Relaxed structures from a DFT study of interstitial W in SiC (P63mc)

They can include metastable forms and reference structures, such as a clean host or a free molecule. Learned potentials proposed many of the starting structures, and made any amorphous part.

A periodic cell (C200Si200W, charge +2), relaxed in HSE06:
401
Lattice="15.3638 0 0 -7.6819 13.3055 0 0 0 20.1123" pbc="T T T"
C 9.223 5.212 1.837
C -4.572 7.959 1.84
C -2.949 10.713 1.817
C 6.058 10.699 1.839
C -0.003 0.003 1.883
C 3.079 0.004 1.882
C 6.158 0.011 1.877
C 9.22 0.001 1.879
C 12.281 0.01 1.878
C 7.681 2.648 1.879
C 10.759 2.646 1.878
C -1.536 2.66 1.883
C 1.538 2.662 1.884
C 4.613 2.663 1.883
C -3.067 5.314 1.881
C 0.004 5.322 1.884
C 3.075 5.323 1.885
C 6.15 5.324 1.888
C -1.522 7.985 1.88
C 1.542 7.985 1.883
C 4.612 7.986 1.888
C 7.687 7.987 1.892
C 0.019 10.65 1.877
C -6.147 10.669 1.85
C 3.062 10.65 1.879
Si -4.442 9.846 2.119
Si 9.211 6.892 2.392
Si 7.493 9.849 2.445
Si 0.001 1.782 2.514
Si 3.075 1.784 2.515
Si 6.147 1.775 2.513
Si 9.22 1.768 2.514
Si 12.292 1.774 2.513
Si -1.526 4.429 2.514
Si 1.539 4.435 2.515
Si 4.605 4.433 2.516
Si 7.658 4.397 2.517
Si 10.785 4.395 2.515
Si -3.035 7.079 2.51
Si 0.014 7.092 2.514
Si 3.07 7.093 2.516
Si 6.129 7.088 2.533
Si -1.483 9.752 2.514
Si 1.54 9.758 2.513
Si 4.565 9.757 2.518
Si -6.143 12.449 2.517
Si 0.008 12.423 2.513
Si 3.068 12.423 2.514
Si -3.051 12.463 2.514
Si 6.125 12.461 2.517
W 9.327 8.912 3.369
C -0.003 1.78 4.405
C 3.072 1.775 4.405
C 6.143 1.772 4.405
C 9.217 1.772 4.405
C 12.29 1.774 4.405
C -1.534 4.433 4.405
C 1.536 4.435 4.406
C 4.604 4.429 4.407
C 7.679 4.428 4.406
C 10.756 4.427 4.404
C -3.058 7.083 4.398
C 0 7.095 4.405
C 3.064 7.095 4.407
C 6.112 7.08 4.416
C -1.534 9.76 4.402
C 1.534 9.757 4.405
C 4.601 9.761 4.408
C -6.156 12.441 4.403
C -3.072 12.416 4.403
C 0 12.419 4.404
C 3.069 12.42 4.406
C 6.137 12.424 4.406
C 9.172 7.056 4.481
C 7.626 9.754 4.478
C -4.595 9.792 4.581
Si 3.078 0.01 5.035
Si 6.152 0.002 5.034
Si 9.216 0 5.032
Si 12.28 0.006 5.035
Si 15.347 0.018 5.036
Si 7.68 2.65 5.034
Si 1.535 2.663 5.032
Si 4.607 2.658 5.032
Si 10.753 2.651 5.034
Si 13.825 2.662 5.032
Si 0.002 5.32 5.032
Si 3.069 5.32 5.033
Si 6.134 5.302 5.039
Si 12.297 5.303 5.035
Si -1.522 7.985 5.034
Si 1.533 7.984 5.032
Si 4.583 7.985 5.039
Si 0.007 10.65 5.034
Si 3.062 10.65 5.035
Si 9.217 5.284 5.051
Si -4.53 7.93 5.114
Si 7.588 7.934 5.125
Si -6.155 10.743 5.126
Si -3.038 10.662 5.073
Si 6.112 10.665 5.057
C 3.071 -0.001 6.916
C 6.144 -0.001 6.916
C 9.215 0 6.915
C 12.286 0.002 6.917
C 15.357 0.003 6.918
C 1.534 2.661 6.914
C 4.607 2.66 6.915
C 7.679 2.659 6.916
C 10.752 2.66 6.916
C 13.825 2.662 6.914
C -0.002 5.322 6.914
C 3.071 5.322 6.915
C 6.143 5.318 6.919
C 9.216 5.315 6.926
C 12.289 5.32 6.916
C -1.539 7.984 6.915
C 1.533 7.984 6.915
C 4.602 7.985 6.92
C -3.066 10.649 6.942
C -0.002 10.645 6.916
C 3.067 10.646 6.917
C 6.133 10.65 6.931
C 7.666 7.979 6.965
C 10.756 7.973 6.959
C 9.202 10.658 6.969
Si 1.533 0.89 7.549
Si 4.609 0.889 7.549
Si 7.68 0.886 7.549
Si 10.75 0.887 7.549
Si 13.821 0.891 7.55
Si -0.002 3.548 7.546
Si 3.07 3.548 7.547
Si 12.29 3.544 7.549
Si -1.536 6.207 7.548
Si 1.534 6.209 7.547
Si 0.001 8.871 7.549
Si 1.533 11.533 7.549
Si 6.142 3.543 7.55
Si 9.216 3.537 7.555
Si 4.604 6.208 7.55
Si 7.676 6.192 7.57
Si 10.755 6.188 7.57
Si -3.061 8.874 7.569
Si 3.065 8.872 7.551
Si 6.124 8.878 7.572
Si 9.211 8.87 7.57
Si -4.603 11.542 7.57
Si -1.528 11.537 7.561
Si 4.595 11.538 7.557
Si 7.659 11.546 7.575
C 1.534 0.887 9.437
C 4.607 0.887 9.437
C 7.68 0.887 9.436
C 10.752 0.887 9.437
C 13.824 0.888 9.437
C -0.002 3.548 9.435
C 3.071 3.548 9.435
C 6.143 3.547 9.437
C 9.216 3.545 9.44
C 12.289 3.548 9.436
C -1.539 6.209 9.436
C 1.535 6.209 9.435
C 4.608 6.21 9.438
C 7.68 6.205 9.449
C 10.752 6.204 9.449
C -3.073 8.871 9.448
C -0.002 8.871 9.437
C 3.069 8.871 9.438
C 9.216 8.87 9.449
C -4.609 11.533 9.45
C -1.535 11.533 9.444
C 1.534 11.532 9.437
C 4.604 11.534 9.442
C 6.139 8.873 9.451
C 7.673 11.535 9.453
Si -0.004 0.006 10.066
Si 3.071 0.004 10.064
Si 6.145 0.002 10.062
Si 9.216 0 10.059
Si 12.288 0.002 10.061
Si -1.537 2.662 10.059
Si 1.535 2.662 10.058
Si 4.606 2.661 10.059
Si 7.679 2.659 10.061
Si 10.754 2.66 10.06
Si -3.071 5.319 10.064
Si 0 5.322 10.058
Si 3.07 5.322 10.059
Si 6.14 5.319 10.064
Si 9.216 5.316 10.069
Si -1.534 7.982 10.063
Si 1.534 7.982 10.059
Si 4.602 7.982 10.065
Si 7.676 7.982 10.067
Si 10.754 7.981 10.068
Si -3.071 10.647 10.068
Si 0 10.644 10.062
Si 3.068 10.645 10.062
Si 6.137 10.648 10.071
Si 9.215 10.648 10.068
C -0.001 0.003 11.947
C 3.072 0.002 11.945
C 6.145 0.001 11.944
C 9.218 0 11.942
C 12.29 0.001 11.944
C -1.537 2.662 11.942
C 1.536 2.662 11.942
C 4.608 2.662 11.942
C 7.681 2.661 11.943
C 10.754 2.661 11.943
C -3.072 5.321 11.945
C 0 5.322 11.942
C 3.072 5.322 11.943
C 6.143 5.322 11.946
C 9.217 5.321 11.948
C -4.61 7.983 11.948
C -1.536 7.982 11.945
C 1.536 7.983 11.942
C 4.606 7.983 11.947
C 7.68 7.983 11.948
C -6.147 10.645 11.948
C -3.073 10.645 11.948
C 0 10.644 11.944
C 3.071 10.644 11.944
C 6.143 10.645 11.95
Si 0 1.777 12.572
Si 3.072 1.777 12.571
Si 6.144 1.776 12.569
Si 9.218 1.774 12.569
Si 12.291 1.775 12.57
Si -1.535 4.435 12.571
Si 1.536 4.436 12.571
Si 4.607 4.435 12.572
Si 7.68 4.434 12.572
Si 10.755 4.434 12.572
Si -3.071 7.095 12.571
Si 0.001 7.095 12.571
Si 3.071 7.095 12.572
Si 6.142 7.095 12.573
Si 9.217 7.095 12.573
Si -4.609 9.758 12.572
Si -1.535 9.757 12.571
Si 1.536 9.756 12.57
Si 4.606 9.757 12.573
Si 7.68 9.758 12.573
Si -6.147 12.421 12.572
Si -3.073 12.421 12.571
Si 0 12.419 12.569
Si 3.072 12.419 12.57
Si 6.144 12.421 12.573
C 0.001 1.776 14.462
C 3.073 1.777 14.462
C 6.145 1.777 14.459
C 9.219 1.775 14.46
C 12.293 1.775 14.46
C -1.534 4.435 14.461
C 1.537 4.436 14.463
C 4.609 4.436 14.463
C 7.681 4.435 14.462
C 10.756 4.435 14.462
C -3.071 7.096 14.462
C 0.002 7.095 14.462
C 3.073 7.096 14.463
C 6.145 7.096 14.464
C 9.218 7.096 14.463
C -4.608 9.758 14.463
C -1.535 9.757 14.461
C 1.538 9.756 14.459
C 4.609 9.757 14.463
C 7.682 9.758 14.464
C -6.145 12.421 14.462
C -3.072 12.421 14.461
C 0.001 12.419 14.459
C 3.073 12.419 14.461
C 6.146 12.42 14.463
Si 0 0.003 15.078
Si 3.074 0.004 15.077
Si 6.147 0.004 15.073
Si 9.219 0.001 15.077
Si 12.291 0.002 15.077
Si -1.535 2.662 15.08
Si 1.537 2.663 15.081
Si 4.609 2.663 15.08
Si 7.681 2.661 15.076
Si 10.757 2.66 15.076
Si -3.07 5.321 15.077
Si 0.002 5.322 15.081
Si 3.073 5.322 15.082
Si 6.145 5.322 15.08
Si 9.218 5.321 15.076
Si -4.607 7.983 15.074
Si -1.533 7.982 15.076
Si 1.538 7.983 15.08
Si 4.608 7.983 15.08
Si 7.681 7.983 15.076
Si -6.145 10.646 15.075
Si -3.07 10.646 15.073
Si 0.004 10.644 15.073
Si 3.072 10.644 15.077
Si 6.144 10.645 15.077
C 0.001 0.004 16.966
C 3.075 0.004 16.965
C 6.148 0.006 16.959
C 9.22 0.001 16.964
C 12.292 0.003 16.963
C -1.534 2.662 16.968
C 1.538 2.663 16.969
C 4.61 2.663 16.969
C 7.681 2.661 16.963
C 10.758 2.66 16.962
C -3.068 5.32 16.964
C 0.003 5.322 16.969
C 3.074 5.323 16.97
C 6.146 5.323 16.969
C 9.218 5.32 16.966
C -4.606 7.982 16.964
C -1.531 7.982 16.964
C 1.539 7.983 16.968
C 4.61 7.983 16.97
C 7.682 7.983 16.966
C -6.144 10.647 16.965
C -3.067 10.648 16.963
C 0.007 10.643 16.959
C 3.073 10.644 16.963
C 6.144 10.645 16.967
Si 1.538 0.89 17.592
Si 4.612 0.89 17.589
Si 7.685 0.888 17.587
Si 10.756 0.887 17.588
Si 13.828 0.889 17.591
Si 0.002 3.549 17.594
Si 3.074 3.549 17.595
Si 6.147 3.548 17.592
Si 9.22 3.539 17.579
Si 12.294 3.546 17.59
Si -1.532 6.208 17.59
Si 1.539 6.209 17.595
Si 4.609 6.209 17.595
Si 7.681 6.208 17.586
Si 10.76 6.202 17.575
Si -3.064 8.87 17.573
Si 0.005 8.871 17.589
Si 3.074 8.871 17.592
Si 6.144 8.87 17.586
Si 9.219 8.87 17.573
Si -4.605 11.538 17.575
Si -1.521 11.54 17.568
Si 1.54 11.533 17.587
Si 4.603 11.536 17.58
Si 7.68 11.538 17.578
C 1.538 0.888 19.488
C 4.613 0.889 19.486
C 7.687 0.889 19.482
C 10.755 0.887 19.482
C 13.828 0.888 19.486
C 0.002 3.548 19.489
C 3.075 3.549 19.49
C 6.149 3.549 19.489
C 9.22 3.531 19.47
C 12.293 3.546 19.485
C -1.533 6.209 19.487
C 1.539 6.21 19.489
C 4.612 6.211 19.491
C 7.685 6.209 19.489
C 10.759 6.197 19.472
C -3.063 8.873 19.472
C 0.005 8.873 19.485
C 3.076 8.872 19.489
C 6.147 8.873 19.489
C 9.22 8.869 19.473
C -4.602 11.535 19.476
C -1.505 11.548 19.457
C 1.542 11.534 19.482
C 4.598 11.54 19.471
C 7.676 11.538 19.476
Si 10.759 7.971 20.044
Si -3.027 10.669 20.02
Si -0.001 0.009 20.103
Si 3.077 0.009 20.101
Si 6.155 0.011 20.099
Si 9.221 0.001 20.103
Si 12.289 0.006 20.101
Si -1.533 2.661 20.106
Si 1.538 2.664 20.108
Si 4.61 2.664 20.107
Si 7.682 2.656 20.101
Si 10.76 2.654 20.1
Si -3.063 5.315 20.101
Si 0.005 5.321 20.107
Si 3.073 5.322 20.109
Si 6.143 5.32 20.107
Si 9.221 5.293 20.053
Si -1.523 7.981 20.099
Si 1.541 7.983 20.107
Si 4.606 7.982 20.108
Si 7.685 7.986 20.082
Si 0.015 10.646 20.099
Si 3.07 10.646 20.101
Si 9.211 10.649 20.052
Si 6.124 10.659 20.059

A periodic cell (C200Si200W, charge +1, net moment 1 μB), relaxed in HSE06:
401
Lattice="15.3638 0 0 -7.6819 13.3055 0 0 0 20.1123" pbc="T T T"
C 9.218 5.188 1.826
C -2.956 10.712 1.826
C 6.029 10.712 1.826
C -0.006 0.01 1.886
C 3.078 0.01 1.886
C 6.16 0.014 1.876
C 9.218 0 1.878
C 12.276 0.014 1.876
C 7.678 2.642 1.876
C 10.758 2.642 1.876
C -1.537 2.661 1.883
C 1.536 2.663 1.885
C 4.61 2.661 1.883
C -3.068 5.313 1.886
C 0.001 5.322 1.885
C 3.071 5.322 1.885
C 6.14 5.313 1.886
C -4.58 7.967 1.896
C -1.526 7.984 1.886
C 1.536 7.985 1.883
C 4.598 7.984 1.886
C 7.652 7.967 1.896
C -6.146 10.679 1.896
C 0.019 10.651 1.876
C 3.054 10.651 1.876
Si 9.218 6.849 2.429
Si -4.395 9.881 2.428
Si 7.468 9.881 2.429
Si -0.001 1.783 2.515
Si 3.074 1.783 2.515
Si 6.146 1.774 2.513
Si 9.218 1.766 2.513
Si 12.29 1.774 2.513
Si -1.529 4.43 2.515
Si 1.536 4.436 2.515
Si 4.602 4.43 2.515
Si 7.654 4.39 2.516
Si 10.782 4.39 2.516
Si -3.048 7.082 2.525
Si 0.008 7.093 2.515
Si 3.064 7.093 2.515
Si 6.121 7.082 2.525
Si -1.483 9.756 2.516
Si 1.536 9.758 2.513
Si 4.555 9.757 2.516
Si -6.146 12.447 2.525
Si 0.007 12.423 2.513
Si 3.066 12.423 2.513
Si -3.047 12.466 2.516
Si 6.12 12.466 2.516
W 9.218 8.871 3.329
C -0.001 1.78 4.406
C 3.074 1.78 4.406
C 6.145 1.774 4.405
C 9.218 1.771 4.405
C 12.291 1.774 4.405
C -1.533 4.432 4.406
C 1.536 4.436 4.406
C 4.605 4.432 4.406
C 7.677 4.417 4.405
C 10.759 4.417 4.405
C -3.049 7.083 4.408
C 0.005 7.095 4.406
C 3.067 7.095 4.406
C 6.121 7.083 4.408
C -1.519 9.763 4.405
C 1.536 9.758 4.405
C 4.591 9.763 4.405
C -6.146 12.447 4.408
C -3.059 12.432 4.404
C 0.003 12.421 4.405
C 3.069 12.421 4.405
C 6.132 12.432 4.405
C 9.218 7.001 4.466
C -4.527 9.805 4.466
C 7.599 9.805 4.466
Si 3.084 0.013 5.032
Si 6.155 0.008 5.033
Si 9.218 0 5.031
Si 12.281 0.008 5.033
Si 15.352 0.013 5.032
Si 7.68 2.649 5.033
Si 10.756 2.649 5.033
Si -1.537 2.661 5.03
Si 1.536 2.664 5.03
Si 4.609 2.661 5.03
Si 0.002 5.321 5.03
Si 3.071 5.321 5.03
Si 6.14 5.307 5.032
Si 12.296 5.307 5.032
Si -1.52 7.987 5.032
Si 1.536 7.984 5.03
Si 4.593 7.987 5.032
Si 0.011 10.65 5.033
Si 3.061 10.65 5.033
Si 9.218 5.276 5.05
Si -4.546 7.947 5.076
Si 7.618 7.947 5.076
Si -6.146 10.718 5.076
Si -3.033 10.668 5.05
Si 6.105 10.668 5.05
C 3.076 0.002 6.915
C 6.149 0.002 6.917
C 9.218 0 6.916
C 12.287 0.002 6.917
C 15.361 0.002 6.915
C -1.537 2.661 6.915
C 1.536 2.662 6.914
C 4.61 2.661 6.915
C 7.682 2.658 6.917
C 10.754 2.658 6.917
C 0 5.323 6.914
C 3.073 5.323 6.914
C 6.146 5.319 6.915
C 9.218 5.306 6.928
C 12.29 5.319 6.915
C -4.605 7.981 6.934
C -1.534 7.986 6.915
C 1.536 7.984 6.915
C 4.606 7.986 6.915
C 7.677 7.981 6.934
C -6.146 10.65 6.934
C 0.003 10.647 6.917
C 3.069 10.647 6.917
C -3.059 10.653 6.928
C 6.131 10.653 6.928
Si 1.536 0.889 7.545
Si 4.612 0.889 7.547
Si 7.683 0.887 7.548
Si 10.753 0.887 7.548
Si 13.824 0.889 7.547
Si 0 3.548 7.544
Si 3.073 3.548 7.544
Si 6.145 3.545 7.547
Si 12.291 3.545 7.547
Si -1.535 6.209 7.545
Si 1.536 6.21 7.544
Si 4.608 6.209 7.545
Si 0.003 8.873 7.547
Si 3.07 8.873 7.547
Si 9.218 8.871 7.549
Si 1.536 11.533 7.548
Si 9.218 3.537 7.555
Si 7.682 6.197 7.553
Si 10.754 6.197 7.553
Si -3.062 8.877 7.553
Si 6.135 8.877 7.553
Si -4.599 11.538 7.553
Si -1.527 11.538 7.555
Si 4.599 11.538 7.555
Si 7.671 11.538 7.553
C 1.536 0.887 9.435
C 4.61 0.888 9.436
C 7.682 0.887 9.437
C 10.754 0.887 9.437
C 13.826 0.888 9.436
C 0 3.549 9.434
C 3.073 3.549 9.434
C 6.145 3.548 9.436
C 9.218 3.545 9.441
C 12.291 3.548 9.436
C -1.537 6.21 9.435
C 1.536 6.21 9.434
C 4.609 6.21 9.435
C 7.682 6.208 9.44
C 10.754 6.208 9.44
C -3.071 8.872 9.44
C 0 8.871 9.436
C 3.072 8.871 9.436
C 6.143 8.872 9.44
C 9.218 8.871 9.436
C -4.608 11.533 9.44
C -1.533 11.534 9.441
C 1.536 11.532 9.437
C 4.606 11.534 9.441
C 7.68 11.533 9.44
Si -0.001 0.002 10.059
Si 3.073 0.002 10.059
Si 6.146 0.002 10.06
Si 9.218 0 10.058
Si 12.29 0.002 10.06
Si -1.536 2.662 10.057
Si 1.536 2.662 10.056
Si 4.608 2.662 10.057
Si 7.681 2.66 10.06
Si 10.755 2.66 10.06
Si -3.072 5.321 10.059
Si 0 5.322 10.056
Si 3.072 5.322 10.056
Si 6.144 5.321 10.059
Si 9.218 5.32 10.061
Si -4.609 7.983 10.059
Si -1.535 7.983 10.059
Si 1.536 7.983 10.057
Si 4.607 7.983 10.059
Si 7.681 7.983 10.059
Si -6.146 10.646 10.059
Si -3.07 10.646 10.061
Si 0.001 10.645 10.06
Si 3.071 10.645 10.06
Si 6.143 10.646 10.061
C 0 0.001 11.943
C 3.072 0.001 11.943
C 6.145 0.001 11.943
C 9.218 0 11.942
C 12.291 0.001 11.943
C -1.536 2.662 11.942
C 1.536 2.662 11.942
C 4.608 2.662 11.942
C 7.681 2.662 11.943
C 10.755 2.662 11.943
C -3.072 5.323 11.943
C 0 5.323 11.942
C 3.072 5.323 11.942
C 6.145 5.323 11.943
C 9.218 5.322 11.944
C -4.609 7.984 11.943
C -1.536 7.983 11.943
C 1.536 7.983 11.942
C 4.609 7.983 11.943
C 7.682 7.984 11.943
C -6.146 10.645 11.943
C -3.073 10.645 11.944
C 0 10.644 11.943
C 3.072 10.644 11.943
C 6.145 10.645 11.944
Si 0 1.775 12.57
Si 3.072 1.775 12.57
Si 6.144 1.775 12.569
Si 9.218 1.774 12.569
Si 12.292 1.775 12.569
Si -1.536 4.436 12.57
Si 1.536 4.436 12.57
Si 4.608 4.436 12.57
Si 7.681 4.436 12.57
Si 10.755 4.436 12.57
Si -3.073 7.096 12.571
Si 0 7.096 12.57
Si 3.072 7.096 12.57
Si 6.145 7.096 12.571
Si 9.218 7.097 12.571
Si -4.609 9.758 12.571
Si -1.536 9.757 12.57
Si 1.536 9.756 12.569
Si 4.609 9.757 12.57
Si 7.682 9.758 12.571
Si -6.146 12.419 12.571
Si -3.073 12.419 12.57
Si 0 12.419 12.569
Si 3.072 12.419 12.569
Si 6.146 12.419 12.57
C 0 1.775 14.462
C 3.072 1.775 14.462
C 6.144 1.775 14.459
C 9.218 1.775 14.459
C 12.293 1.775 14.459
C -1.536 4.436 14.462
C 1.536 4.436 14.462
C 4.608 4.436 14.462
C 7.681 4.436 14.462
C 10.755 4.436 14.462
C -3.073 7.097 14.463
C 0 7.096 14.462
C 3.072 7.096 14.462
C 6.146 7.097 14.463
C 9.218 7.097 14.463
C -4.61 9.758 14.463
C -1.537 9.757 14.462
C 1.536 9.756 14.459
C 4.609 9.757 14.462
C 7.682 9.758 14.463
C -6.146 12.419 14.463
C -3.074 12.419 14.462
C -0.001 12.419 14.459
C 3.073 12.419 14.459
C 6.146 12.419 14.462
Si 0 0.001 15.081
Si 3.072 0.001 15.081
Si 6.145 0.002 15.076
Si 9.218 0 15.076
Si 12.291 0.002 15.076
Si -1.536 2.662 15.081
Si 1.536 2.662 15.082
Si 4.608 2.662 15.081
Si 7.68 2.661 15.076
Si 10.756 2.661 15.076
Si -3.072 5.322 15.081
Si 0 5.322 15.082
Si 3.072 5.322 15.082
Si 6.144 5.322 15.081
Si 9.218 5.322 15.08
Si -4.609 7.984 15.081
Si -1.536 7.983 15.081
Si 1.536 7.983 15.081
Si 4.608 7.983 15.081
Si 7.682 7.984 15.081
Si -6.146 10.645 15.081
Si -3.073 10.645 15.08
Si 0.001 10.644 15.076
Si 3.071 10.644 15.076
Si 6.145 10.645 15.08
C 0 0.002 16.968
C 3.072 0.002 16.968
C 6.145 0.004 16.961
C 9.218 0 16.962
C 12.291 0.004 16.961
C -1.536 2.662 16.968
C 1.536 2.662 16.969
C 4.608 2.662 16.968
C 7.679 2.66 16.961
C 10.757 2.66 16.961
C -3.072 5.322 16.968
C 0 5.323 16.969
C 3.072 5.323 16.969
C 6.144 5.322 16.968
C 9.218 5.321 16.969
C -4.61 7.984 16.971
C -1.536 7.983 16.968
C 1.536 7.983 16.968
C 4.608 7.983 16.968
C 7.682 7.984 16.971
C -6.146 10.644 16.971
C -3.072 10.646 16.969
C 0.002 10.643 16.961
C 3.07 10.643 16.961
C 6.144 10.646 16.969
Si 1.536 0.889 17.596
Si 4.61 0.888 17.592
Si 7.682 0.887 17.587
Si 10.754 0.887 17.587
Si 13.827 0.888 17.592
Si 0 3.549 17.596
Si 3.072 3.549 17.596
Si 6.145 3.548 17.592
Si 9.218 3.539 17.579
Si 12.291 3.548 17.592
Si -1.535 6.209 17.596
Si 1.536 6.209 17.596
Si 4.608 6.209 17.596
Si 7.679 6.208 17.591
Si 10.757 6.208 17.591
Si -3.07 8.869 17.591
Si 0.001 8.871 17.592
Si 3.071 8.871 17.592
Si 6.143 8.869 17.591
Si 9.218 8.871 17.596
Si -4.609 11.535 17.591
Si -1.528 11.537 17.579
Si 1.536 11.533 17.587
Si 4.601 11.537 17.579
Si 7.682 11.535 17.591
C 1.536 0.888 19.491
C 4.611 0.888 19.486
C 7.684 0.886 19.479
C 10.752 0.886 19.479
C 13.825 0.888 19.487
C 0 3.548 19.489
C 3.073 3.548 19.489
C 6.146 3.547 19.487
C 9.218 3.528 19.465
C 12.29 3.547 19.487
C -1.536 6.21 19.491
C 1.536 6.21 19.489
C 4.609 6.21 19.491
C 7.681 6.207 19.489
C 10.755 6.207 19.489
C -3.07 8.872 19.489
C 0.001 8.872 19.487
C 3.071 8.872 19.487
C 6.142 8.872 19.489
C 9.218 8.871 19.498
C -4.607 11.534 19.489
C -1.519 11.542 19.465
C 1.536 11.534 19.479
C 4.591 11.542 19.465
C 7.679 11.534 19.489
Si -0.002 0.006 20.109
Si 3.075 0.006 20.109
Si 6.151 0.006 20.1
Si 9.218 0 20.102
Si 12.285 0.006 20.1
Si -1.536 2.662 20.108
Si 1.536 2.663 20.11
Si 4.609 2.662 20.108
Si 7.68 2.654 20.1
Si 10.756 2.654 20.1
Si -3.069 5.318 20.109
Si 0.001 5.322 20.11
Si 3.071 5.322 20.11
Si 6.141 5.318 20.109
Si 9.218 5.291 20.056
Si -4.609 7.983 20.105
Si -1.53 7.983 20.109
Si 1.536 7.983 20.108
Si 4.603 7.983 20.109
Si 7.681 7.983 20.105
Si -6.146 10.646 20.105
Si 0.007 10.647 20.1
Si 3.065 10.647 20.1
Si -3.045 10.661 20.056
Si 6.118 10.661 20.056
